Relaxed surfaces of Cu3Ge5P6 (I-43m)

Miller indices refer to the conventional cell with roughly a = 9.9 Å. A slab's termination, or an adsorbate's site, needn't be the most stable one. Unless it was free, the lattice is the bulk crystal's, which may come from another functional.

A (100) slab (18 Cu, 30 Ge and 36 P atoms), relaxed in r2SCAN+rVV10 with the first 37 atoms held:
84
Lattice="9.951 0 0 0 9.951 0 0 0 28.7236" pbc="T T F"
P 3.765 1.509 11.404
P 1.509 3.765 11.404
P 8.442 6.186 11.404
P 6.186 8.442 11.404
P 8.74 1.211 11.703
P 1.211 8.74 11.703
Cu 4.976 4.976 12.046
Ge 7.081 2.87 12.299
Ge 2.87 7.081 12.299
Ge 4.976 0 12.681
Ge 0 4.976 12.681
Ge 2.106 2.106 13.063
Ge 7.845 7.845 13.063
Cu 0 0 13.317
P 3.765 3.765 13.66
P 6.186 6.186 13.66
P 6.485 1.211 13.959
P 8.74 3.467 13.959
P 1.211 6.485 13.959
P 3.467 8.74 13.959
Cu 1.852 0 15.169
Cu 8.099 0 15.169
Cu 0 1.852 15.169
Ge 4.976 2.488 15.169
Ge 2.488 4.976 15.169
Ge 7.463 4.976 15.169
Ge 4.976 7.463 15.169
Cu 0 8.099 15.169
P 3.467 1.211 16.38
P 1.211 3.467 16.38
P 8.74 6.485 16.38
P 6.485 8.74 16.38
P 6.186 3.765 16.678
P 3.765 6.186 16.678
Cu 0 0 17.021
Ge 7.845 2.106 17.275
Ge 2.106 7.845 17.275
Ge 8.039 1.804 7.43
Ge 9.152 5.326 7.372
Ge 1.804 8.039 7.43
Ge 5.326 9.152 7.372
Cu 0.003 0.003 7.79
Ge 3.256 3.256 8.066
Ge 6.905 6.905 8.074
P 6.041 1.203 8.64
P 1.454 1.454 8.649
P 1.203 6.041 8.64
P 8.545 8.545 8.742
P 8.333 3.67 8.91
P 3.67 8.333 8.91
Cu 5.235 5.235 9.13
Cu 4.845 2.942 9.95
Cu 2.942 4.845 9.95
Ge 2.538 0 10.137
Ge 0 2.538 10.137
Ge 7.381 0.039 10.164
Ge 0.039 7.381 10.164
Cu 7.021 4.588 10.548
Cu 4.588 7.021 10.548
Ge 4.977 0.001 17.698
Ge 0.001 4.977 17.698
Ge 2.838 2.838 17.992
Ge 7.117 7.117 17.993
Cu 4.978 4.978 18.151
P 1.204 1.204 18.564
P 8.75 8.75 18.566
P 6.235 1.436 19.028
P 8.517 3.717 19.027
P 1.436 6.235 19.028
P 3.717 8.517 19.027
Cu 4.792 3.082 19.738
Cu 3.082 4.792 19.738
Cu 6.873 5.162 19.739
Cu 5.162 6.873 19.739
Ge 2.432 0.163 20.221
Ge 0.163 2.432 20.221
Ge 9.792 7.521 20.223
Ge 7.521 9.792 20.223
P 3.497 1.979 21.339
P 1.979 3.497 21.339
P 7.975 6.456 21.34
P 6.456 7.975 21.34
P 9.156 0.8 21.686
P 0.8 9.156 21.686

A (100) slab (18 Cu, 30 Ge and 36 P atoms), relaxed in r2SCAN+rVV10:
84
Lattice="9.951 0 0 0 9.951 0 0 0 30.3382" pbc="T T F"
Ge 4.976 0 7.454
Ge 8.127 1.89 7.696
Ge 1.824 8.061 7.696
Cu 0 0 7.973
P 1.557 1.465 8.535
P 8.394 8.486 8.535
P 6.082 1.502 8.931
P 3.869 8.449 8.931
P 8.488 3.819 8.962
P 1.463 6.132 8.962
Ge 0.12 2.55 10.03
Ge 9.831 7.401 10.03
Ge 2.51 0.036 10.092
Ge 7.441 9.916 10.092
Cu 5.248 2.957 10.586
Cu 7.001 4.631 10.591
Cu 2.95 5.32 10.591
Cu 4.703 6.994 10.586
P 3.76 1.462 11.441
P 1.503 3.782 11.438
P 8.448 6.169 11.438
P 6.191 8.489 11.441
P 8.843 1.172 11.558
P 1.108 8.779 11.558
Cu 4.976 4.976 12.102
Ge 7.206 2.762 12.267
Ge 2.745 7.189 12.267
Ge 4.976 0 12.724
Ge 0 4.976 12.698
Ge 2.094 2.101 13.062
Ge 7.857 7.85 13.062
Cu 0 0 13.268
P 3.763 3.761 13.665
P 6.188 6.19 13.665
P 6.492 1.203 13.974
P 8.757 3.466 13.973
P 1.194 6.485 13.973
P 3.459 8.748 13.974
Cu 1.838 0 15.169
Cu 8.113 0 15.169
Cu 0 1.84 15.169
Ge 4.976 2.505 15.169
Ge 2.497 4.976 15.169
Ge 7.454 4.976 15.169
Ge 4.976 7.446 15.169
Cu 0 8.111 15.169
P 3.459 1.203 16.364
P 1.194 3.466 16.366
P 8.757 6.485 16.366
P 6.492 8.748 16.364
P 6.188 3.761 16.673
P 3.763 6.19 16.673
Cu 0 0 17.071
Ge 7.857 2.101 17.276
Ge 2.094 7.85 17.276
Ge 4.976 0 17.614
Ge 0 4.976 17.64
Ge 2.745 2.762 18.071
Ge 7.206 7.189 18.071
Cu 4.976 4.976 18.236
P 1.108 1.172 18.78
P 8.843 8.779 18.78
P 6.191 1.462 18.897
P 8.448 3.782 18.9
P 1.503 6.169 18.9
P 3.76 8.489 18.897
Cu 2.95 4.631 19.747
Cu 7.001 5.32 19.747
Cu 4.703 2.957 19.752
Cu 5.248 6.994 19.752
Ge 7.441 0.036 20.246
Ge 2.51 9.916 20.246
Ge 9.831 2.55 20.309
Ge 0.12 7.401 20.309
P 3.869 1.502 21.408
P 1.463 3.819 21.376
P 8.488 6.132 21.376
P 6.082 8.449 21.408
P 8.394 1.465 21.803
P 1.557 8.486 21.803
Cu 0 0 22.365
Ge 1.824 1.89 22.643
Ge 8.127 8.061 22.643
Ge 4.976 0 22.885

A (310) slab (24 Cu, 40 Ge and 48 P atoms), relaxed in r2SCAN+rVV10 with the first 38 atoms held:
112
Lattice="9.951 0 0 -4.9755 15.7339 0 0 0 26.7271" pbc="T T F"
P 1.211 8.538 11.244
P 3.765 3.199 11.528
Ge 2.106 4.962 11.487
Cu 4.976 14.344 11.589
Ge 4.976 7.08 11.79
P -1.509 11.056 11.769
Ge 0 14.947 11.79
P 8.74 3.388 11.906
Ge 2.87 9.923 12.335
Cu 0 6.879 12.393
P 1.509 13.353 12.535
Ge 2.488 1.573 12.577
Ge 7.463 1.573 12.577
P 6.485 5.528 12.619
Ge -2.106 8.957 12.818
Cu 4.976 12.002 12.76
P 3.765 15.493 13.248
Ge 4.976 3.933 13.364
P 3.467 7.825 13.385
Ge 0 11.8 13.364
Cu 0 4.537 13.565
P -1.211 15.682 13.626
Ge -2.87 13.919 13.667
P 6.186 10.342 13.909
P 1.211 9.965 14.098
P 1.211 2.622 14.203
Cu -1.852 6.294 14.15
Cu 1.852 6.294 14.15
P 6.186 2.245 14.391
Ge 2.106 14.402 14.633
Cu 0 8.05 14.736
P 3.765 12.639 14.675
Ge 0 0.787 14.937
P 3.467 4.762 14.916
Ge 4.976 8.654 14.937
P -1.211 12.828 15.052
Cu 4.976 0.586 15.54
Ge 7.845 3.63 15.482
Ge 0.931 0.452 7.144
P 7.866 4.895 7.228
P 3.9 13.161 7.176
P 1.098 15.132 7.536
P 6.418 6.419 7.643
P -4.053 13.8 7.638
P 0.739 7.549 7.689
Cu 7.001 2.995 8.202
P -0.864 9.072 8.193
Cu 4.969 1.202 8.284
P 8.763 1.401 8.334
Ge -0.212 13.368 8.34
P 4.139 9.335 8.538
Ge 3.237 11.378 8.531
Ge -0.211 5.546 8.592
Ge -2.588 12.179 8.557
Cu 3.352 2.978 8.849
Cu 5.295 4.799 8.819
Ge 2.688 0.541 9.06
P 1.365 3.943 9.35
Ge 7.461 7.738 9.309
Ge 2.436 7.942 9.342
Ge 2.763 15.182 9.272
Cu 4.548 13.347 9.478
P 1.26 11.943 9.563
P 3.745 6.081 10.04
Cu 5.402 2.734 10.058
Ge -0.049 10.12 10.149
P -1.53 14.217 10.133
Ge -0.093 2.312 10.163
P -1.229 6.24 10.542
Cu 4.776 10.646 10.488
Ge 7.113 4.49 10.626
P 6.308 0.801 10.733
P 1.19 0.547 10.932
P 6.228 8.89 10.98
Cu 3.011 12.394 11.148
Cu -3.078 12.7 11.058
P 6.497 7.07 15.667
Ge -2.435 11.018 15.736
P -3.533 14.93 15.722
Ge 2.462 10.987 15.772
Cu -0.003 5.82 15.879
Ge 2.742 2.786 15.976
P -1.142 9.258 16.376
Cu 0.435 13.613 16.413
P 8.475 1.555 16.538
Ge 5.043 5.487 16.542
Ge 4.933 13.368 16.571
P 3.653 9.254 16.763
Ge 2.024 7.325 16.948
Cu 2.086 15.517 16.948
Cu 2.731 0.544 16.957
P 1.043 4.146 17.047
P 6.369 3.784 17.384
P 1.304 11.821 17.593
P -3.463 11.961 17.61
Cu 4.645 2.177 17.679
Ge 7.1 8.206 17.667
P -1.068 6.542 17.871
Cu -0.241 15.361 17.889
Cu 5.179 10.209 18.06
Ge -0.373 2.746 18.258
P 3.793 6.293 18.325
P 3.67 14.264 18.305
Ge -0.268 10.034 18.445
Ge -2.283 13.954 18.432
Ge 2.77 4.243 18.568
P 1.392 1.223 18.701
P 0.585 7.71 18.832
Ge 3.315 11.918 18.936
Ge 7.878 4.647 19.197
P 3.169 2.239 19.572
Ge -4.309 14.852 19.746

A (211) slab (18 Cu, 30 Ge and 36 P atoms), relaxed in r2SCAN+rVV10 with the first 31 atoms held:
84
Lattice="8.6178 0 0 0 14.0728 0 0 0 26.0475" pbc="T T F"
P 3.744 1.712 10.853
P 3.744 12.361 10.853
Cu 3.942 7.036 11.132
Ge 4.088 4.058 11.34
Ge 4.088 10.015 11.34
P 6.272 7.036 11.462
P 6.349 3.307 11.773
P 6.349 10.766 11.773
Cu 4.676 0 12.171
P 0.871 5.441 12.518
P 0.871 8.632 12.518
Ge 7.182 5.277 12.667
Ge 7.182 8.796 12.667
P 0.527 1.595 12.762
P 0.527 12.478 12.762
Cu 6.814 1.309 12.927
Cu 6.814 12.763 12.927
P 3.476 7.036 13.439
P 3.744 3.307 13.615
P 3.744 10.766 13.615
Ge 2.098 0 13.683
Ge 1.436 3.518 13.683
Ge 1.436 10.555 13.683
Ge 1.216 7.036 14.307
Cu 4.676 1.309 14.439
Cu 4.676 12.763 14.439
Ge 4.309 5.277 14.699
Ge 4.309 8.796 14.699
P 6.616 5.324 14.915
P 6.616 8.748 14.915
Cu 6.814 0 15.195
P 3.729 0 7.114
Ge 1.628 2.574 7.549
P 3.635 3.729 7.54
P 3.635 10.343 7.54
Ge 1.628 11.499 7.549
Cu 1.607 0 7.692
P 6.233 5.29 8.333
P 6.233 8.782 8.333
P 6.681 1.6 8.489
Ge 4.372 1.756 8.508
Ge 4.372 12.317 8.508
P 6.681 12.473 8.489
Cu 4.08 5.372 9.155
Cu 4.08 8.701 9.155
Cu 1.15 7.036 9.27
Ge 7.392 7.036 9.334
P 0.856 3.763 9.487
P 0.856 10.31 9.487
P 0.51 0 9.583
Ge 7.126 3.579 9.567
Ge 7.126 10.494 9.567
Ge 6.849 0 10.278
Cu 2.102 5.361 10.611
Cu 2.102 8.712 10.611
Ge 1.45 1.813 10.661
Ge 1.45 12.26 10.661
P 0.522 0 15.483
Ge 6.926 2.96 15.479
Ge 6.926 11.113 15.479
Cu 7.885 7.036 15.755
P 0.588 3.663 15.882
P 0.588 10.41 15.882
Cu 1.26 5.748 16.546
Cu 1.26 8.325 16.546
P 3.769 1.68 16.588
P 3.769 12.393 16.588
Ge 1.471 1.684 16.739
Ge 1.471 12.389 16.739
P 3.508 5.369 16.897
P 3.508 8.704 16.897
P 6.34 0 17.453
Cu 7.136 5.791 17.635
Cu 7.136 8.282 17.635
P 6.489 3.637 17.78
P 6.489 10.436 17.78
Ge 4.922 7.036 17.901
Ge 4.109 3.43 18.2
Ge 4.109 10.643 18.2
Ge 4.071 0 18.283
Ge 7.312 1.662 18.7
Ge 7.312 12.411 18.7
P 0.979 1.115 19.014
P 0.979 12.957 19.014

A (110) slab (12 Cu, 20 Ge and 24 P atoms), relaxed in r2SCAN+rVV10 with the first 23 atoms held:
56
Lattice="8.6178 0 0 -2.8726 8.125 0 0 0 26.9034" pbc="T T F"
P 6.349 6.216 10.799
P 3.744 8.058 10.799
Ge 1.216 1.719 11.128
Ge 4.309 3.047 12.347
Ge 1.436 5.078 12.347
P 3.744 5.295 12.394
P 6.616 2.898 12.511
P 0.527 7.204 12.511
Cu 7.549 0.756 12.797
Cu -1.803 7.369 12.797
Ge 4.97 0 14.106
Cu 1.069 1.512 14.106
P 3.399 1.842 14.106
P 0.604 3.819 14.106
Ge -1.657 4.686 14.106
Cu 4.676 6.613 14.106
Cu 7.549 0.756 15.416
Cu -1.803 7.369 15.416
P 6.616 2.898 15.702
P 0.527 7.204 15.702
P 3.744 5.295 15.818
Ge 4.309 3.047 15.866
Ge 1.436 5.078 15.866
P 6.353 5.986 6.906
P 3.526 7.985 6.906
Ge 4.246 0.857 7.247
Ge -0.608 4.289 7.247
Cu 4.136 5.85 7.625
Cu 1.948 2.755 7.794
P 6.349 3.156 8.579
Cu 4.094 3.515 8.638
Cu 1.95 5.031 8.638
P 0.859 7.038 8.579
Ge 7.134 0.979 8.741
Ge -1.455 7.052 8.741
P 0.815 1.153 8.804
Ge 4.104 5.804 10.095
P 3.493 2.139 10.4
P 0.852 4.006 10.4
Ge 7.161 4.067 10.574
Ge 1.447 8.107 10.574
Ge 1.124 1.59 17.197
P 6.612 0.078 17.425
P -2.13 6.26 17.425
Ge 7.158 4.047 17.689
Ge 1.429 8.098 17.689
P 3.411 2.099 17.795
P 0.842 3.915 17.795
Ge 4.197 5.935 18.065
Cu 4.277 3.703 19.062
Cu 2.065 5.267 19.062
Ge 7.096 1.158 19.453
Ge -1.273 7.076 19.453
P 0.813 1.15 19.642
P 6.385 3.381 19.748
P 1.059 7.147 19.748

A (111) slab (24 Cu, 40 Ge and 48 P atoms), relaxed in r2SCAN+rVV10 with the first 56 atoms held:
112
Lattice="14.0728 0 0 7.0364 12.1874 0 0 0 24.329" pbc="T T F"
P 5.441 3.141 9.943
P 8.632 3.141 9.943
P 7.036 5.904 9.943
P 10.766 6.216 10.02
P 17.38 6.216 10.02
P 14.073 11.944 10.02
P 12.478 2.898 10.287
P 15.668 2.898 10.287
P 8.748 9.357 10.287
P 19.397 9.357 10.287
P 10.344 12.12 10.287
P 17.802 12.12 10.287
Cu 12.763 7.369 10.485
Cu 15.382 7.369 10.485
Cu 14.073 9.637 10.485
Ge 14.073 4.686 10.632
Ge 11.095 9.844 10.632
Ge 17.051 9.844 10.632
Ge 5.277 1.016 10.852
Ge 8.796 1.016 10.852
Ge 3.518 4.062 10.852
Ge 10.555 4.062 10.852
Ge 5.277 7.109 10.852
Ge 8.796 7.109 10.852
Cu 1.309 0.756 11.219
Cu 12.763 0.756 11.219
Cu 7.036 10.675 11.219
Ge 7.036 4.062 11.514
P 12.478 7.204 12.815
P 15.668 7.204 12.815
P 14.073 9.967 12.815
P 14.073 3.819 12.892
P 10.344 10.278 12.892
P 17.802 10.278 12.892
P 5.324 1.232 13.16
P 8.748 1.232 13.16
P 3.729 3.995 13.16
P 10.344 3.995 13.16
P 5.441 6.96 13.16
P 8.632 6.96 13.16
Cu 14.073 1.512 13.358
Cu 8.346 11.431 13.358
Cu 19.8 11.431 13.358
Ge 2.978 1.719 13.504
Ge 11.095 1.719 13.504
Ge 7.036 8.749 13.504
Ge 12.314 5.078 13.725
Ge 15.832 5.078 13.725
Ge 10.555 8.125 13.725
Ge 17.591 8.125 13.725
Ge 12.314 11.172 13.725
Ge 15.832 11.172 13.725
Cu 7.036 2.55 14.092
Cu 5.727 4.819 14.092
Cu 8.346 4.819 14.092
Ge 14.073 8.125 14.386
P 3.532 2.039 6.698
P 10.541 2.039 6.698
P 7.036 8.109 6.698
P 12.808 5.163 6.981
P 15.338 5.163 6.981
P 10.875 8.51 6.981
P 17.271 8.51 6.981
P 12.14 10.702 6.981
P 16.006 10.702 6.981
P 14.073 1.792 7.116
P 8.588 11.292 7.116
P 19.558 11.292 7.116
Ge 10.839 6.258 7.645
Ge 17.307 6.258 7.645
Ge 14.073 11.86 7.645
Ge 3.51 0.007 7.896
Ge 10.562 0.007 7.896
Cu 5.097 2.943 7.854
Cu 8.976 2.943 7.854
Ge 1.761 3.037 7.896
Ge 12.311 3.037 7.896
Cu 7.036 6.302 7.854
Ge 5.287 9.144 7.896
Ge 8.785 9.144 7.896
Cu 14.073 6.308 8.599
Cu 12.499 9.034 8.599
Cu 15.647 9.034 8.599
Ge 0 0 8.68
P 14.073 1.983 15.657
P 8.754 11.196 15.657
P 19.392 11.196 15.657
P 3.624 2.092 15.81
P 10.449 2.092 15.81
P 7.036 8.003 15.81
Cu 5.629 3.25 15.943
Cu 8.444 3.25 15.943
Cu 7.036 5.688 15.943
P 12.222 5.172 16.059
P 15.924 5.172 16.059
P 10.59 7.998 16.059
P 17.556 7.998 16.059
P 12.442 11.205 16.059
P 15.704 11.205 16.059
Ge 7.036 0.81 16.211
Ge 4.22 5.689 16.211
Ge 9.853 5.689 16.211
Cu 14.073 6.472 16.184
Cu 12.641 8.951 16.184
Cu 15.504 8.951 16.184
Ge 3.424 0.021 16.927
Ge 10.649 0.021 16.927
Ge 1.73 2.955 16.927
Ge 12.343 2.955 16.927
Ge 5.342 9.212 16.927
Ge 8.731 9.212 16.927
Ge 0 0 17.054
